Relaxed point defects in MgCdSi2As4 (I-4)

Each is one defect in a periodic cell, named by the atoms that it adds and removes. Nearby atoms may have rearranged, and its site needn't be the most stable one. Unless it was free, the lattice is the bulk crystal's, which may come from another functional.

One As vacancy (As23Cd6Mg6Si12, charge +3), relaxed in r2SCAN:
47
Lattice="-8.8696 2.9565 -5.4112 -2.9565 8.8696 5.4112 2.9565 8.8696 -5.4112" pbc="T T T"
Cd -5.957 8.776 -8.15
As -4.314 10.477 -6.785
As -7.39 13.027 -6.791
As -7.431 7.18 -6.695
Si -6.148 11.356 -5.786
Si -5.969 5.91 -5.374
Mg -2.968 8.77 -5.352
Mg -8.854 14.753 -5.423
As -1.211 10.24 -4.158
As -7.107 16.22 -4.156
As -7.217 4.384 -4.104
As 1.284 7.372 -4.099
As -4.669 7.348 -4.046
As -7.171 10.357 -4.013
Si -5.919 2.98 -2.764
Cd -8.866 5.913 -2.749
Si -5.901 8.818 -2.719
Si -0.003 8.798 -2.739
Cd -8.946 11.927 -2.739
Cd -2.982 5.879 -2.62
Cd -2.655 11.592 -2.496
Si -6.125 15.178 -2.379
As -10.339 10.138 -1.359
As -4.311 16.074 -1.373
As -1.432 1.741 -1.303
As -4.519 4.157 -1.264
As -7.403 7.61 -1.331
As -1.472 7.623 -1.316
As -4.488 10.134 -1.345
As -7.387 13.569 -1.316
As -1.443 13.554 -1.333
Mg -5.69 6.116 -0.139
Si -2.947 2.953 0.003
Mg -0.054 5.919 0.039
Si -8.833 8.94 -0.02
Si -2.951 8.91 -0.008
Mg -5.887 11.874 -0.022
Si -2.956 14.732 0.058
As -7.594 10.431 1.294
As -1.727 10.444 1.298
As -1.737 4.443 1.358
As -4.175 7.451 1.385
As -4.25 13.295 1.368
Si -2.945 5.934 2.698
Cd -5.87 9.027 2.658
Si -2.967 11.861 2.718
Mg -2.975 8.84 5.367

One As vacancy (As23Cd6Mg6Si12, charge -3), relaxed in r2SCAN:
47
Lattice="-8.8696 2.9565 -5.4112 -2.9565 8.8696 5.4112 2.9565 8.8696 -5.4112" pbc="T T T"
Cd -5.934 8.88 -8.168
Cd -5.955 14.702 -8.026
As -4.381 10.521 -6.826
As -7.392 7.162 -6.733
As -7.335 12.912 -6.647
Si -5.817 5.899 -5.474
Mg -8.868 2.98 -5.4
Mg -8.758 8.961 -5.356
Si -0.031 11.849 -5.373
Mg -2.958 8.97 -5.346
Si -5.352 12.029 -5.232
Mg -3.702 14.246 -4.904
As -7.098 4.417 -4.107
As -4.635 7.404 -4.061
As 1.226 7.432 -4.078
As -6.927 10.429 -4.11
As -7.188 16.277 -4.122
As -1.251 10.381 -4.015
Cd -3.333 11.954 -3.129
Si -5.634 14.875 -2.919
Cd -8.754 11.855 -2.781
Si -5.864 2.914 -2.719
Si -0.006 8.917 -2.685
Si -0.046 14.769 -2.72
Cd -2.935 17.696 -2.724
Cd -3.044 5.864 -2.589
Si -5.923 8.828 -2.648
As -7.213 13.613 -1.485
As -4.391 10.1 -1.373
As -10.364 10.175 -1.398
As -1.57 13.486 -1.405
As -1.484 1.735 -1.339
As -1.458 7.589 -1.316
As -4.626 4.252 -1.156
As -7.362 7.528 -1.214
As -4.483 16.146 -1.23
Mg -5.87 11.845 -0.111
Mg 0.027 11.787 -0.139
Si -3.005 8.804 0.022
Si -8.9 8.889 -0.041
Si -2.962 14.819 -0.019
As -4.327 7.219 1.246
As -1.653 4.472 1.346
As -7.551 10.381 1.258
As -1.715 10.355 1.311
As -4.239 13.307 1.344
Si -2.959 11.835 2.688

One As vacancy (As23Cd6Mg6Si12, charge +1), loosely relaxed in r2SCAN:
47
Lattice="-8.8696 2.9565 -5.4112 -2.9565 8.8696 5.4112 2.9565 8.8696 -5.4112" pbc="T T T"
Cd -5.929 8.886 -8.116
As -4.406 10.6 -6.766
As -7.393 7.167 -6.747
As -7.363 13.091 -6.726
Si -5.885 5.919 -5.441
Mg -8.842 8.894 -5.407
Mg -2.985 8.891 -5.445
Si -5.79 11.928 -5.32
Mg -3.062 14.725 -5.299
As -7.133 4.41 -4.118
As -4.627 7.392 -4.092
As 1.258 7.408 -4.11
As -7.094 10.34 -4.099
As -1.208 10.273 -4.127
As -7.152 16.216 -4.128
Cd -8.875 11.783 -2.762
Si -5.905 2.96 -2.716
Cd -8.86 5.907 -2.75
Si -5.91 8.83 -2.719
Si 0.035 8.845 -2.666
Si -5.946 14.821 -2.704
Cd -2.986 5.902 -2.65
Cd -2.819 11.67 -2.621
As -7.364 13.49 -1.391
As -1.498 13.548 -1.382
As -4.461 16.022 -1.355
As -1.46 1.734 -1.324
As -4.513 4.22 -1.26
As -7.386 7.587 -1.307
As -1.462 7.616 -1.313
As -10.384 10.128 -1.337
As -4.494 10.122 -1.338
Mg 0.001 0.021 -0.011
Si -2.951 2.98 0.006
Si -8.871 8.894 -0.017
Si -2.974 8.874 -0.014
Mg -5.927 11.837 0.003
Mg -0.028 11.808 -0.048
Si -2.985 14.772 0.015
As -1.697 4.473 1.326
As -4.245 7.369 1.324
As -7.606 10.368 1.335
As -1.721 10.363 1.324
As -4.234 13.285 1.349
Si -2.962 5.926 2.677
Cd -5.904 8.896 2.727
Si -2.958 11.833 2.697

One As vacancy (As23Cd6Mg6Si12, charge -1), loosely relaxed in r2SCAN:
47
Lattice="-8.8696 2.9565 -5.4112 -2.9565 8.8696 5.4112 2.9565 8.8696 -5.4112" pbc="T T T"
Cd -5.911 8.788 -8.218
As -4.433 10.499 -6.884
As -7.397 7.16 -6.744
As -7.375 13.059 -6.703
Si -5.822 5.901 -5.495
Mg -8.801 8.922 -5.387
Mg -3.027 8.956 -5.377
Si -5.615 11.963 -5.441
Mg -8.853 14.774 -5.413
Mg -3.772 14.245 -4.975
As -7.101 4.411 -4.145
As -4.632 7.386 -4.077
As 1.275 7.439 -4.065
As -1.227 10.324 -4.08
As -7.016 10.381 -4.14
As -7.088 16.206 -4.123
Cd -8.754 11.855 -2.773
Si -5.569 14.835 -2.836
Si -5.892 2.909 -2.743
Cd -8.858 5.894 -2.727
Si -5.932 8.81 -2.715
Si 0.024 8.877 -2.667
Cd -3.057 5.867 -2.582
Cd -2.794 11.736 -2.527
As -7.214 13.608 -1.485
As -10.353 10.177 -1.405
As -1.495 1.747 -1.348
As -1.469 7.612 -1.313
As -4.488 10.105 -1.338
As -1.472 13.618 -1.302
As -4.652 4.238 -1.166
As -7.358 7.544 -1.248
As -4.469 16.193 -1.225
Si -8.894 8.882 -0.056
Mg -5.92 11.882 -0.05
Si -2.99 3.007 0.002
Si -3.012 8.829 0.016
Si -3.007 14.881 0.029
As -4.348 7.242 1.212
As -1.688 4.479 1.326
As -7.573 10.37 1.267
As -1.739 10.353 1.331
As -4.242 13.326 1.354
Si -2.976 5.961 2.646
Cd -5.881 8.847 2.668
Si -2.969 11.847 2.694
Mg -2.952 8.907 5.382

One As vacancy (As23Cd6Mg6Si12, charge +2, atomic moments summing to 0.4 μB), relaxed in r2SCAN:
47
Lattice="-8.8696 2.9565 -5.4112 -2.9565 8.8696 5.4112 2.9565 8.8696 -5.4112" pbc="T T T"
Cd -5.945 8.811 -8.155
As -4.316 10.507 -6.78
As -7.398 13.051 -6.784
As -7.419 7.184 -6.716
Si -6.138 11.398 -5.757
Si -5.913 5.913 -5.436
Mg -8.838 14.781 -5.395
Mg -2.97 8.805 -5.347
As -7.175 4.399 -4.139
As -4.664 7.364 -4.063
As 1.271 7.406 -4.086
As -1.241 10.297 -4.133
As -7.115 16.236 -4.1
As -7.183 10.337 -4.018
Si -5.905 2.983 -2.771
Cd -8.845 5.905 -2.766
Si -5.907 8.806 -2.711
Si -0.021 8.834 -2.734
Cd -8.924 11.922 -2.692
Cd -2.977 5.89 -2.648
Si -5.877 14.883 -2.646
Cd -2.717 11.653 -2.486
As -7.338 13.559 -1.358
As -1.453 1.748 -1.321
As -4.523 4.196 -1.269
As -7.404 7.597 -1.313
As -1.476 7.632 -1.322
As -10.352 10.14 -1.347
As -4.501 10.129 -1.333
As -1.437 13.571 -1.319
As -4.4 16.086 -1.295
Si -2.956 2.971 -0.001
Mg -0.046 5.92 0.011
Mg -5.808 6.039 -0.014
Si -8.865 8.913 -0.006
Si -2.96 8.904 -0.004
Mg -5.919 11.868 -0.005
Si -2.962 14.784 0.03
As -1.721 4.451 1.348
As -7.591 10.391 1.319
As -1.722 10.422 1.31
As -4.232 13.303 1.346
As -4.19 7.435 1.38
Si -2.941 5.935 2.694
Cd -5.907 8.936 2.734
Si -2.968 11.863 2.705
Mg -2.98 8.867 5.372

One As vacancy (As23Cd6Mg6Si12, charge -2, atomic moments summing to 0.4 μB), loosely relaxed in r2SCAN:
47
Lattice="-8.8696 2.9565 -5.4112 -2.9565 8.8696 5.4112 2.9565 8.8696 -5.4112" pbc="T T T"
Cd -5.924 8.832 -8.187
Cd -5.929 14.741 -8.089
As -4.381 10.479 -6.838
As -7.39 7.153 -6.732
As -7.317 12.989 -6.649
Si -5.815 5.894 -5.472
Mg -8.859 2.99 -5.427
Mg -8.785 8.924 -5.37
Si -0.032 11.852 -5.38
Mg -2.946 8.964 -5.309
Si -5.487 11.929 -5.303
Mg -3.68 14.267 -4.91
As -7.099 4.41 -4.113
As -4.629 7.391 -4.058
As 1.265 7.435 -4.082
As -6.987 10.364 -4.098
As -7.162 16.241 -4.137
As -1.228 10.39 -3.977
Cd -3.269 11.972 -3.036
Si -5.617 14.871 -2.876
Cd -8.755 11.856 -2.768
Si -5.872 2.907 -2.72
Si -5.925 8.795 -2.653
Si 0.038 8.89 -2.663
Cd -3.033 5.865 -2.586
As -7.21 13.607 -1.475
As -4.429 10.121 -1.387
As -10.363 10.17 -1.405
As -1.567 13.526 -1.411
As -1.49 1.739 -1.345
As -1.449 7.605 -1.309
As -4.627 4.245 -1.162
As -7.363 7.516 -1.208
As -4.474 16.174 -1.223
Mg -0.004 11.811 -0.106
Mg -5.889 11.853 -0.074
Si -2.995 8.842 0.001
Si -8.905 8.881 -0.046
Si -2.972 14.845 -0.008
As -4.326 7.253 1.214
As -1.676 4.48 1.337
As -7.566 10.369 1.262
As -1.715 10.359 1.322
As -4.231 13.317 1.347
Si -3.004 5.932 2.665
Cd -5.886 8.837 2.676
Si -2.96 11.841 2.692

One Mg vacancy (As24Cd6Mg5Si12, charge -2), relaxed in r2SCAN:
47
Lattice="-8.8696 2.9565 -5.4112 -2.9565 8.8696 5.4112 2.9565 8.8696 -5.4112" pbc="T T T"
Cd -5.979 8.965 -8.241
As -7.383 7.189 -6.78
As -4.421 10.581 -6.78
As -7.426 13.081 -6.772
Mg -2.952 8.88 -5.456
Si -5.944 5.892 -5.402
Mg -8.87 8.844 -5.406
Si -5.937 11.817 -5.444
As -7.245 4.256 -4.305
As 1.321 7.56 -4.278
As -4.658 7.423 -4.108
As -7.186 10.34 -4.056
As -1.256 10.334 -4.097
As -4.679 13.319 -4.098
As -7.156 16.244 -4.088
Si -5.938 2.996 -2.781
Cd -8.811 5.809 -2.847
Si 0.014 8.825 -2.77
Cd -2.963 5.913 -2.711
Si -5.918 8.854 -2.715
Cd -2.958 11.831 -2.708
Si -5.921 14.779 -2.71
Cd -8.974 11.767 -2.597
As -7.38 7.572 -1.372
As -4.474 4.21 -1.34
As -1.45 7.616 -1.33
As -4.461 10.113 -1.316
As -7.381 13.526 -1.332
As -1.465 13.535 -1.32
As -4.436 16.023 -1.338
As -1.302 1.62 -1.128
As -10.503 10.202 -1.121
Si -2.933 2.937 -0.058
Si -8.883 8.871 -0.055
Mg -5.902 5.923 0.008
Si -2.955 8.856 0.019
Mg -5.944 11.813 0.022
Mg -0.003 11.821 0.005
Si -2.942 14.804 0.042
As -1.723 4.443 1.338
As -4.212 13.262 1.333
As -4.197 7.359 1.37
As -7.612 10.316 1.364
As -1.718 10.374 1.354
Si -2.898 5.928 2.765
Cd -5.811 8.939 2.819
Si -3.006 11.804 2.763

One Mg vacancy (As24Cd6Mg5Si12, charge -1, atomic moments summing to 0.5 μB), relaxed in r2SCAN:
47
Lattice="-8.8696 2.9565 -5.4112 -2.9565 8.8696 5.4112 2.9565 8.8696 -5.4112" pbc="T T T"
Cd -5.955 8.96 -8.235
As -7.373 7.199 -6.765
As -4.429 10.581 -6.771
As -7.425 13.084 -6.765
Si -5.927 5.892 -5.401
Mg -8.87 8.853 -5.402
Mg -2.959 8.873 -5.45
Si -5.942 11.82 -5.432
Mg -8.866 14.783 -5.407
As -7.264 4.275 -4.32
As 1.338 7.573 -4.275
As -4.659 7.42 -4.096
As -7.19 10.339 -4.052
As -1.263 10.323 -4.086
As -4.671 13.315 -4.1
As -7.154 16.242 -4.081
Si -5.96 2.988 -2.772
Cd -8.809 5.814 -2.815
Si 0.02 8.829 -2.759
Cd -2.953 5.927 -2.71
Si -5.92 8.858 -2.713
Cd -2.966 11.831 -2.7
Si -5.92 14.766 -2.714
Cd -2.916 17.715 -2.67
Cd -8.966 11.766 -2.6
As -4.463 4.205 -1.362
As -7.373 7.576 -1.361
As -1.445 7.619 -1.327
As -4.461 10.112 -1.314
As -7.38 13.523 -1.336
As -1.46 13.532 -1.32
As -4.453 16.007 -1.324
As -1.412 1.643 -1.237
As -10.496 10.204 -1.118
Si -2.962 2.958 -0.006
Mg -5.897 5.913 0.007
Si -8.883 8.861 -0.043
Si -2.95 8.864 0.012
Mg -5.925 11.827 0.012
Si -2.923 14.805 0.041
As -7.62 10.347 1.347
As -4.207 13.27 1.344
As -1.707 4.444 1.352
As -4.173 7.344 1.357
As -1.702 10.37 1.352
Si -2.892 5.926 2.776
Si -2.957 11.816 2.752

One Cd vacancy (As24Cd5Mg6Si12, charge -2), relaxed in r2SCAN:
47
Lattice="-8.8696 2.9565 -5.4112 -2.9565 8.8696 5.4112 2.9565 8.8696 -5.4112" pbc="T T T"
Mg -5.866 11.935 -10.659
Cd -5.911 8.859 -8.127
As -7.234 13.15 -6.965
As -4.39 10.568 -6.754
As -7.396 7.167 -6.698
Mg -8.768 14.729 -5.567
Si -5.956 11.839 -5.492
Si -5.919 5.861 -5.357
Mg -2.945 8.87 -5.417
Mg -8.916 8.763 -5.245
As -4.653 7.428 -4.082
As 1.231 7.413 -4.076
As -7.139 10.325 -4.097
As -1.225 10.29 -4.079
As -4.656 13.321 -4.141
As -7.16 16.243 -4.133
As -7.218 4.586 -3.861
Si -5.921 2.981 -2.756
Cd -2.942 11.838 -2.754
Si -5.912 14.772 -2.757
Cd -2.977 5.919 -2.663
Si -5.943 8.849 -2.677
Cd -8.881 11.803 -2.712
Si 0.031 8.868 -2.639
As -7.565 7.551 -1.579
As -1.444 1.711 -1.294
As -4.465 4.187 -1.297
As -1.429 7.574 -1.267
As -4.433 10.127 -1.344
As -10.433 10.173 -1.286
As -7.365 13.532 -1.344
As -1.455 13.538 -1.338
As -4.456 16.027 -1.346
Mg -6.028 5.981 -0.172
Si -8.839 8.864 -0.093
Si -2.955 8.864 -0.004
Mg -5.904 11.823 -0.011
Si -2.961 14.771 -0.006
Si -2.925 3.012 0.07
As -4.256 7.36 1.276
As -7.62 10.361 1.301
As -1.676 10.394 1.29
As -4.21 13.28 1.352
As -1.639 4.304 1.585
Si -2.96 5.915 2.661
Cd -5.896 8.896 2.698
Si -2.931 11.823 2.721

One Cd vacancy (As24Cd5Mg6Si12, charge -1, atomic moments summing to 0.5 μB), relaxed in r2SCAN:
47
Lattice="-8.8696 2.9565 -5.4112 -2.9565 8.8696 5.4112 2.9565 8.8696 -5.4112" pbc="T T T"
Mg -5.859 11.933 -10.626
Cd -5.911 8.863 -8.127
As -7.275 13.166 -6.965
As -4.389 10.573 -6.762
As -7.384 7.153 -6.713
Si -5.934 11.866 -5.515
Mg -8.788 14.726 -5.526
Si -5.913 5.862 -5.363
Mg -2.951 8.871 -5.429
Mg -8.853 8.797 -5.31
Si 0.04 11.831 -5.337
As -4.651 7.427 -4.089
As 1.232 7.408 -4.076
As -1.239 10.284 -4.069
As -7.139 10.356 -4.12
As -4.66 13.326 -4.131
As -7.166 16.244 -4.127
As -7.195 4.601 -3.829
Si -5.904 2.967 -2.752
Cd -2.956 11.83 -2.75
Cd -2.981 5.913 -2.676
Si -5.939 8.862 -2.71
Cd -8.874 11.816 -2.72
Si -5.92 14.778 -2.749
Si -0.027 14.802 -2.681
Si 0.023 8.853 -2.648
As -7.566 7.569 -1.576
As -1.422 1.688 -1.289
As -4.447 4.18 -1.293
As -1.439 7.568 -1.276
As -4.447 10.113 -1.338
As -10.423 10.196 -1.277
As -7.365 13.527 -1.341
As -1.471 13.517 -1.317
As -4.457 16.024 -1.343
Mg -6.026 5.945 -0.171
Si -8.86 8.875 -0.076
Si -2.954 8.853 -0.004
Mg -5.903 11.826 -0.012
Si -2.968 14.77 0.004
As -4.249 7.328 1.263
As -7.607 10.354 1.3
As -1.689 10.379 1.296
As -4.214 13.275 1.354
As -1.65 4.399 1.517
Cd -5.895 8.875 2.707
Si -2.933 11.82 2.717

One Si vacancy (As24Cd6Mg6Si11, charge -4), relaxed in r2SCAN:
47
Lattice="-8.8696 2.9565 -5.4112 -2.9565 8.8696 5.4112 2.9565 8.8696 -5.4112" pbc="T T T"
Cd -5.788 8.686 -8.266
Si -2.966 11.779 -8.108
Cd -5.969 14.805 -7.97
As -4.374 10.432 -6.784
As -7.424 7.156 -6.725
As -7.392 13.018 -6.611
Mg -2.83 8.686 -5.54
Si -5.948 5.769 -5.43
Mg 2.935 8.87 -5.383
Si -5.734 11.771 -5.375
Si -0.016 11.818 -5.414
Si -6.043 17.783 -5.41
Mg -8.717 14.903 -5.292
Mg -3.134 14.69 -5.246
As -4.707 7.387 -4.141
As -7.136 10.304 -4.097
As -1.237 10.276 -4.084
As -7.252 4.41 -3.967
As 1.316 7.377 -3.983
As -6.887 16.176 -4.023
As -4.871 13.321 -3.924
Cd -2.987 5.89 -2.773
Cd -2.978 11.908 -2.846
Si -5.911 8.836 -2.711
Si 0.054 8.867 -2.671
Si -0.033 14.816 -2.687
Cd -8.738 11.962 -2.646
Cd -3.101 17.693 -2.591
As -4.487 15.797 -1.475
As -10.364 10.239 -1.425
As -4.459 10.16 -1.353
As -7.335 13.786 -1.446
As -1.474 1.704 -1.348
As -4.493 4.237 -1.292
As -1.483 7.615 -1.343
As -7.382 7.665 -1.264
As -1.429 13.512 -1.294
Mg -6.016 11.986 -0.162
Mg -0.003 5.916 -0.001
Si -2.993 8.889 -0.012
Si -2.941 14.903 -0.045
As -4.255 7.383 1.328
As -7.601 10.419 1.266
As -1.701 10.399 1.293
As -4.184 13.296 1.264
As -1.726 4.465 1.351
Si -2.966 11.843 2.681

One Si vacancy (As24Cd6Mg6Si11, charge -3, atomic moments summing to 0.5 μB), relaxed in r2SCAN:
47
Lattice="-8.8696 2.9565 -5.4112 -2.9565 8.8696 5.4112 2.9565 8.8696 -5.4112" pbc="T T T"
Mg -5.925 11.825 -10.788
Cd -5.787 8.705 -8.157
Si -2.965 11.78 -8.107
Cd -5.961 14.805 -8.003
As -7.421 7.143 -6.709
As -4.358 10.461 -6.73
As -7.411 13.024 -6.667
Mg -2.819 8.681 -5.516
Si -5.937 5.764 -5.422
Si -5.796 11.806 -5.398
Si -0.01 11.815 -5.411
Mg -8.804 14.808 -5.354
Si -5.961 17.752 -5.421
Mg -3.064 14.725 -5.306
As -4.703 7.388 -4.143
As -7.15 10.331 -4.09
As -1.261 10.3 -4.075
As -6.981 16.133 -4.109
As -7.241 4.403 -3.971
As 1.327 7.371 -3.983
As -4.859 13.41 -4.005
Cd -2.982 5.893 -2.776
Cd -3.007 11.929 -2.789
Si -5.896 8.86 -2.735
Si 0.029 8.857 -2.692
Si -0.018 14.804 -2.697
Cd -8.754 11.942 -2.591
Cd -3.073 17.694 -2.564
As -7.336 13.787 -1.45
As -4.482 15.804 -1.476
As -10.362 10.187 -1.374
As -1.461 1.704 -1.335
As -4.472 4.222 -1.307
As -1.488 7.615 -1.346
As -7.349 7.651 -1.307
As -4.47 10.171 -1.343
As -1.447 13.536 -1.297
Mg -6.028 11.987 -0.147
Mg 0.002 5.929 -0.006
Si -2.99 8.889 -0.012
Si -2.952 14.908 -0.028
As -1.714 4.466 1.339
As -4.243 7.392 1.339
As -7.588 10.398 1.293
As -1.711 10.366 1.333
As -4.185 13.291 1.262
Si -2.968 11.846 2.688

One interstitial As atom (As25Cd6Mg6Si12, charge +1), loosely relaxed in r2SCAN:
49
Lattice="-8.8696 2.9565 -5.4112 -2.9565 8.8696 5.4112 2.9565 8.8696 -5.4112" pbc="T T T"
Cd -5.866 8.92 -8.132
As -7.414 7.233 -6.782
As -7.391 13.128 -6.785
As -4.433 10.63 -6.715
Si -5.995 6.007 -5.382
Mg -8.793 8.938 -5.389
Mg -2.952 8.927 -5.42
Si -5.923 11.903 -5.412
Si -6.047 17.641 -5.373
As -3.146 4.473 -4.317
As -7.157 4.426 -4.095
As 1.275 7.431 -4.074
As -4.805 7.603 -4.121
As -1.223 10.369 -4.114
As -4.634 13.392 -4.113
As -7.285 16.129 -4.082
As -7.191 10.475 -4.013
Si 0.033 8.92 -2.754
Cd -2.902 11.925 -2.78
Si -5.924 2.972 -2.699
Cd -8.836 5.962 -2.727
Si -5.965 8.97 -2.694
Si -5.837 14.854 -2.739
Cd -3.22 6.346 -2.479
Cd -8.825 11.873 -2.541
As -4.369 10.169 -1.394
As -1.367 13.625 -1.439
As -1.455 1.752 -1.344
As -4.471 4.228 -1.299
As -7.39 7.677 -1.305
As -1.371 7.688 -1.309
As -10.374 10.14 -1.291
As -4.414 16.11 -1.33
As -7.223 13.694 -1.157
Mg -6.411 11.217 -0.313
Mg -0.072 11.804 -0.097
Si -2.857 14.852 -0.098
Mg -0.021 0.036 -0.007
Si -2.929 3.009 -0.013
Mg -5.908 5.986 -0.019
Si -2.887 8.934 0.022
As -3.778 12.794 0.678
As -1.633 4.503 1.275
As -4.157 7.413 1.267
As -1.607 10.363 1.416
As -7.798 10.153 1.462
Si -2.869 5.978 2.617
Cd -5.826 8.877 2.697
Si -2.933 11.828 2.692

One interstitial As atom (As25Cd6Mg6Si12, charge +3), loosely relaxed in r2SCAN:
49
Lattice="-8.8696 2.9565 -5.4112 -2.9565 8.8696 5.4112 2.9565 8.8696 -5.4112" pbc="T T T"
Cd -5.973 8.802 -8.085
Si -3.099 11.775 -8.139
Cd -5.97 14.784 -8.146
As -7.46 13.113 -6.753
As -7.465 7.132 -6.687
As -4.463 10.515 -6.721
Si -5.952 11.831 -5.514
Si -5.968 5.87 -5.392
Mg 2.877 8.813 -5.36
Si 0.036 11.733 -5.363
Si -6.008 17.747 -5.377
Mg -3.044 8.837 -5.321
As -2.354 13.694 -4.449
As -7.246 4.393 -4.076
As -1.293 10.284 -4.055
As -7.241 10.453 -4.123
As -7.208 16.21 -4.067
As -4.781 7.387 -3.97
As 1.205 7.37 -4.008
As -4.726 13.195 -3.951
Cd -2.803 5.922 -2.799
Si -6.103 8.959 -2.77
Si -0.031 8.852 -2.683
Si -5.944 14.852 -2.654
Cd -3.132 17.75 -2.675
Cd -8.953 11.828 -2.645
Si -0.045 14.696 -2.637
Cd -2.975 11.605 -2.491
As -4.442 4.103 -1.352
As -7.51 7.675 -1.371
As -1.498 1.621 -1.334
As -1.493 7.617 -1.284
As -4.612 10.041 -1.256
As -10.447 10.112 -1.307
As -7.405 13.528 -1.332
Mg -5.146 6.742 -1.175
As -1.544 13.486 -1.245
As -4.508 16.038 -1.231
Mg -0.024 5.914 0.028
Si -3.023 8.845 0.001
Mg -6.006 11.833 0.016
Mg -0.056 11.767 0.071
Si -3.007 14.776 0.066
As -1.753 4.457 1.316
As -7.697 10.391 1.328
As -4.231 13.192 1.316
As -4.321 7.321 1.4
As -1.805 10.305 1.378
Si -3.005 11.787 2.757

One interstitial As atom (As25Cd6Mg6Si12, charge -1), loosely relaxed in r2SCAN:
49
Lattice="-8.8696 2.9565 -5.4112 -2.9565 8.8696 5.4112 2.9565 8.8696 -5.4112" pbc="T T T"
Cd -5.863 8.793 -8.184
Si -2.955 11.78 -8.133
As -7.32 7.065 -6.794
As -4.453 10.583 -6.76
As -7.427 13.302 -6.571
Si -5.927 5.815 -5.397
Mg -3.021 8.89 -5.421
Si -5.918 11.878 -5.441
Mg -8.875 14.984 -5.185
As -7.225 4.25 -4.154
As -7.182 10.338 -4.18
As -1.258 10.373 -4.157
As -4.696 7.391 -4.097
As -4.651 13.36 -4.078
As -6.97 16.256 -3.99
As 0.98 7.528 -3.458
Cd -8.878 5.901 -2.83
Si -5.961 8.871 -2.758
Cd -3.084 11.741 -2.835
Cd -8.861 11.879 -2.827
Si -5.828 14.762 -2.609
Cd -2.947 17.629 -2.563
Cd -3.083 6.02 -2.524
Si -0.166 9.209 -2.462
As -0.951 13.056 -1.964
As -7.325 7.551 -1.374
As -10.198 10.09 -1.418
As -4.491 4.156 -1.293
As -4.556 10.16 -1.326
As -7.358 13.488 -1.336
As -1.401 1.545 -1.204
As -1.595 7.816 -1.236
As -4.478 16.003 -1.135
Mg 0.191 6.102 -0.492
Si -2.884 2.952 -0.051
As -1.078 14.587 -0.149
Mg -5.862 5.907 0.034
Si -8.746 8.847 -0.021
Si -3.111 8.937 0.087
Mg -5.941 11.852 0.07
Mg -0.183 17.257 0.083
Si -3.203 14.931 0.542
As -1.395 4.517 0.922
As -1.784 10.447 1.309
As -4.181 7.322 1.403
As -7.532 10.311 1.402
As -4.39 13.239 1.622
Si -2.632 5.822 2.432
Si -2.996 11.75 2.813

One interstitial As atom (As25Cd6Mg6Si12, charge -3), loosely relaxed in r2SCAN:
49
Lattice="-8.8696 2.9565 -5.4112 -2.9565 8.8696 5.4112 2.9565 8.8696 -5.4112" pbc="T T T"
Cd -5.643 8.554 -8.203
Si -2.94 11.73 -8.098
As -7.324 7.033 -6.757
As -4.289 10.376 -6.738
As -7.449 13.321 -6.53
Si -5.938 11.725 -5.61
Mg -2.659 8.511 -5.485
Si -5.907 5.771 -5.411
Mg -2.937 14.783 -5.282
Si -0.451 6.475 -4.404
As -6.997 16.198 -4.366
As -4.647 7.368 -4.151
As -7.19 10.279 -4.216
As -1.248 10.319 -4.176
As -4.742 13.248 -4.242
As -7.212 4.247 -4.083
As -1.368 4.388 -3.674
As 1.21 7.45 -2.866
Cd -3.053 11.774 -2.933
Cd -8.844 11.876 -2.876
Si -5.902 14.768 -2.905
Cd -8.885 5.92 -2.773
Si -5.896 8.883 -2.808
Cd -3.054 17.611 -2.567
Cd -3.114 6.002 -2.482
Si -0.134 9.216 -2.446
As -1.238 13.401 -1.853
As -4.368 15.641 -1.483
As -7.261 7.579 -1.401
As -10.242 10.175 -1.43
As -4.548 10.245 -1.367
As -7.352 13.507 -1.44
As -4.519 4.146 -1.23
As -1.64 7.866 -1.238
As -1.431 1.475 -1.142
Mg 0.161 6.111 -0.554
Si -8.719 8.932 -0.129
Si -2.884 2.942 -0.014
Si -3.132 9.004 0.051
Mg -5.852 12.008 0.054
Mg -0.179 12.105 0.055
As -1.321 14.852 0.086
Mg -0.195 17.245 0.271
As -1.427 4.532 0.984
As -7.497 10.389 1.318
As -1.789 10.466 1.314
As -4.165 7.398 1.391
Si -2.678 5.878 2.459
Si -3.02 11.696 2.871

One interstitial As atom (As25Cd6Mg6Si12, charge +2, atomic moments summing to 0.5 μB), loosely relaxed in r2SCAN:
49
Lattice="-8.8696 2.9565 -5.4112 -2.9565 8.8696 5.4112 2.9565 8.8696 -5.4112" pbc="T T T"
Cd -5.87 8.92 -8.154
As -7.431 7.257 -6.788
As -7.384 13.107 -6.762
As -4.421 10.61 -6.735
Si -6.035 5.985 -5.409
Mg -2.928 8.933 -5.432
Mg 2.929 8.884 -5.398
Si -5.899 11.883 -5.415
Si -5.973 17.695 -5.385
Mg -8.792 8.926 -5.334
As -3.333 4.467 -4.329
As -4.742 7.523 -4.159
As -7.18 4.428 -4.081
As 1.242 7.405 -4.08
As -1.221 10.359 -4.099
As -4.627 13.369 -4.103
As -7.228 16.187 -4.1
As -7.121 10.433 -3.984
Cd -2.884 11.918 -2.776
Si -5.824 14.86 -2.768
Si -5.92 2.99 -2.699
Cd -8.84 5.962 -2.689
Si -5.884 8.907 -2.694
Si 0.041 8.913 -2.747
Cd -8.886 11.856 -2.64
Cd -3.232 6.322 -2.33
As -4.311 10.131 -1.408
As -1.399 13.616 -1.403
As -4.42 16.129 -1.373
As -1.453 1.748 -1.315
As -4.484 4.217 -1.251
As -7.35 7.668 -1.304
As -1.339 7.69 -1.273
As -10.36 10.148 -1.285
As -7.274 13.698 -1.23
Mg -6.462 11.197 -0.619
Mg -0.026 11.84 -0.093
Si -2.915 14.86 -0.112
Si -2.919 3 0.023
Mg -5.907 5.993 0.041
Si -2.865 8.931 0.042
As -3.94 12.853 0.75
As -1.643 4.497 1.322
As -4.137 7.419 1.294
As -7.693 10.268 1.408
As -1.626 10.43 1.39
Si -2.884 5.971 2.658
Cd -5.806 8.905 2.682
Si -2.968 11.838 2.715
